Relaxed structures: Fm-3m RbCl(100) on P21/c Ag2SiS3(001)

2 cells of RbCl(100) on 1 of Ag2SiS3(001), with [010] along [100]; the film is strained by +0.9% and +0.5% in the plane and +0.1% along its normal. The learned potential PET-MAD placed the film on the substrate, for up to three pairs of terminations. DFT then relaxed up to 6 Å on each side of the interface, with the rest of the substrate held and the rest of the film rigid, and the same atoms of each slab alone.

The interface (16 Ag, 12 Cl, 12 Rb, 24 S and 8 Si atoms), relaxed in r2SCAN+rVV10:
72
Lattice="6.5875 0 0 0 6.6115 0 0 0 53.76" pbc="T T F"
Ag 1.052 6.537 6.639
S 6.018 1.668 6.716
S 2.569 4.672 6.859
Ag 0.326 3.821 7.647
S 3.085 1.165 8.421
Si 5.247 1.034 8.556
Si 3.2 5.605 8.626
S 5.347 5.491 8.869
Ag 1.731 2.574 10.011
S 5.893 2.005 10.306
S 2.252 4.991 10.4
Ag 0.806 0.223 11.529
Ag 4.195 3.529 11.498
S 2.739 1.676 12.625
S 5.68 5.317 12.677
Ag 3.27 5.88 13.157
S 6.185 2.176 14.118
Si 1.756 2.28 14.377
Si 6.295 4.332 14.415
S 1.866 4.436 14.674
Ag 4.781 0.731 15.634
S 2.371 1.294 16.114
S 5.312 4.935 16.166
Ag 3.855 3.083 17.293
Ag 0.658 6.388 17.262
S 5.789 1.629 18.39
S 2.142 4.6 18.442
Ag 6.32 4.037 18.921
S 2.647 1.13 19.882
Si 4.806 1.026 20.141
Si 2.757 5.585 20.179
S 4.916 5.482 20.438
Ag 1.243 2.574 21.399
S 5.421 2.011 21.878
S 1.774 4.982 21.93
Ag 3.708 3.529 23.027
Ag 0.318 0.223 23.058
S 2.261 1.678 24.149
S 5.19 5.324 24.216
Ag 2.756 5.855 24.61
S 5.718 2.195 25.655
Si 1.29 2.285 25.915
Si 5.805 4.353 25.973
S 1.394 4.45 26.187
Ag 4.184 0.625 26.947
S 1.85 1.283 27.66
S 4.961 4.989 27.769
Ag 3.339 3.201 28.211
Rb 6.498 3.427 30.611
Rb 3.155 0.081 30.733
Cl 6.439 0.14 30.827
Cl 3.186 3.398 30.817
Cl 3.16 0.087 33.992
Rb 6.454 0.1 34.019
Cl 6.465 3.408 33.953
Rb 3.17 3.392 34.056
Rb 3.158 0.078 37.28
Cl 6.452 0.078 37.28
Cl 3.158 3.384 37.28
Rb 6.452 3.384 37.28
Cl 3.158 0.078 40.56
Rb 6.452 0.078 40.56
Rb 3.158 3.384 40.56
Cl 6.452 3.384 40.56
Rb 3.17 0.087 43.844
Cl 6.448 0.078 43.849
Cl 3.154 3.384 43.849
Rb 6.464 3.393 43.844
Cl 3.159 0.077 47.109
Rb 6.453 0.079 47.106
Rb 3.159 3.385 47.106
Cl 6.452 3.383 47.109

The strained slab of Fm-3m RbCl(100) alone (12 Cl and 12 Rb atoms), relaxed in r2SCAN+rVV10:
24
Lattice="6.5875 0 0 0 6.6115 0 0 0 30.24" pbc="T T F"
Cl 6.453 0.086 6.934
Cl 3.16 3.393 6.943
Rb 6.455 3.393 6.946
Rb 3.159 0.086 6.954
Cl 3.156 0.084 10.193
Rb 6.452 0.082 10.191
Rb 3.16 3.387 10.194
Cl 6.45 3.389 10.188
Rb 3.154 0.068 13.477
Cl 6.447 0.068 13.477
Cl 3.154 3.374 13.477
Rb 6.447 3.374 13.477
Cl 3.154 0.068 16.757
Rb 6.447 0.068 16.757
Rb 3.154 3.374 16.757
Cl 6.447 3.374 16.757
Rb 3.165 0.077 20.041
Cl 6.443 0.068 20.046
Cl 3.149 3.373 20.046
Rb 6.459 3.382 20.041
Cl 3.154 0.067 23.306
Rb 6.448 0.069 23.303
Rb 3.155 3.374 23.303
Cl 6.447 3.373 23.306

The interface (16 Ag, 12 Cl, 12 Rb, 24 S and 8 Si atoms), relaxed in r2SCAN+rVV10:
72
Lattice="6.5875 0 0 0 6.6115 0 0 0 53.76" pbc="T T F"
Ag 4.303 3.221 6.64
S 6.163 1.689 6.8
S 2.569 4.848 6.774
Ag 0.416 3.919 7.642
S 3.099 1.187 8.431
Si 5.276 1.073 8.598
Si 3.235 5.642 8.593
S 5.388 5.536 8.868
Ag 1.721 2.577 10.015
S 2.267 4.996 10.349
S 5.896 2.011 10.369
Ag 0.806 0.223 11.538
Ag 4.195 3.529 11.507
S 2.739 1.676 12.634
S 5.68 5.317 12.686
Ag 3.27 5.88 13.166
S 6.185 2.176 14.126
Si 1.756 2.28 14.386
Si 6.295 4.332 14.423
S 1.866 4.436 14.683
Ag 4.781 0.731 15.643
S 2.371 1.294 16.123
S 5.312 4.935 16.175
Ag 3.855 3.083 17.302
Ag 0.658 6.388 17.271
S 5.789 1.629 18.399
S 2.142 4.6 18.451
Ag 6.32 4.037 18.93
S 2.647 1.13 19.891
Si 4.806 1.026 20.15
Si 2.757 5.585 20.188
S 4.916 5.482 20.447
Ag 1.243 2.574 21.407
S 5.421 2.011 21.887
S 1.774 4.982 21.939
Ag 3.708 3.529 23.035
Ag 0.318 0.223 23.067
S 2.25 1.687 24.189
S 5.181 5.336 24.195
Ag 2.745 5.863 24.615
S 5.702 2.213 25.663
Si 1.27 2.301 25.952
Si 5.791 4.375 25.955
S 1.375 4.472 26.195
Ag 4.168 0.629 26.944
S 1.924 1.436 27.732
S 4.819 4.918 27.722
Ag 0.13 6.449 28.217
Rb 0.305 3.061 30.597
Rb 3.574 6.321 30.746
Cl 3.608 3.003 30.834
Cl 0.292 6.354 30.826
Cl 0.284 3.047 33.95
Rb 3.577 3.034 34.023
Cl 3.569 6.339 33.998
Rb 0.276 6.352 34.062
Rb 0.272 3.038 37.283
Cl 3.566 3.038 37.283
Cl 0.272 6.343 37.283
Rb 3.566 6.343 37.283
Cl 0.272 3.038 40.564
Rb 3.566 3.038 40.564
Rb 0.272 6.343 40.564
Cl 3.566 6.343 40.564
Rb 0.284 3.046 43.848
Rb 3.578 6.352 43.848
Cl 3.562 3.037 43.852
Cl 0.268 6.343 43.852
Cl 0.273 3.036 47.112
Rb 3.567 3.038 47.11
Rb 0.273 6.344 47.11
Cl 3.566 6.342 47.112
